Relaxed point defects in Pd2Ga (Pnma)

Each is one defect in a periodic cell, named by the atoms that it adds and removes. Nearby atoms may have rearranged, and its site needn't be the most stable one. Unless it was free, the lattice is the bulk crystal's, which may come from another functional.

One Pd vacancy (Ga16Pd31), relaxed in r2SCAN:
47
Lattice="-5.5411 0 7.7993 -5.5411 0 -7.7993 5.5411 -8.1071 0" pbc="T T T"
Pd 0.258 -7.094 -6.107
Pd -2.574 -3 -5.513
Ga -3.905 -5.057 -4.756
Ga -3.971 -0.909 -4.698
Pd -0.926 -5.058 -4.41
Pd -6.467 -1.022 -4.41
Pd -4.628 -3.022 -3.39
Ga -1.447 -7.094 -3.037
Ga -1.636 -3.023 -3.05
Pd -2.985 -5.077 -2.299
Pd -8.526 -1.003 -2.299
Pd -3.019 -0.956 -2.324
Pd -5.772 -5.075 -1.614
Pd -0.212 -5.093 -1.633
Pd -5.753 -0.987 -1.633
Ga 1.151 -7.094 -0.934
Ga -4.397 -3.053 -0.853
Ga 1.144 -3.027 -0.853
Ga -4.384 -7.094 -0.849
Pd -1.848 -7.094 -0.514
Pd 3.654 -7.094 -0.507
Pd -7.409 -3.039 -0.509
Pd -1.867 -3.041 -0.509
Pd -3.679 -5.084 0.525
Pd 1.846 -5.062 0.497
Pd -9.221 -0.996 0.525
Pd -3.695 -1.019 0.497
Ga -1.134 -5.064 0.838
Ga -6.675 -1.016 0.838
Ga -6.697 -5.082 0.85
Ga -1.156 -0.998 0.85
Pd 0.246 -7.094 1.604
Pd -5.333 -3.056 1.611
Pd 0.208 -3.024 1.611
Pd -2.53 -7.094 2.311
Pd 3.012 -7.094 2.307
Pd -2.574 -3.08 2.286
Ga -3.905 -1.024 3.043
Ga -3.971 -5.171 3.102
Pd -0.893 -5.065 3.379
Pd -6.434 -1.016 3.379
Pd 0.925 -7.094 4.408
Pd -4.628 -3.058 4.409
Ga -1.636 -3.058 4.749
Ga -1.581 -7.094 4.756
Pd -3.019 -5.124 5.475
Pd -5.772 -1.006 6.185
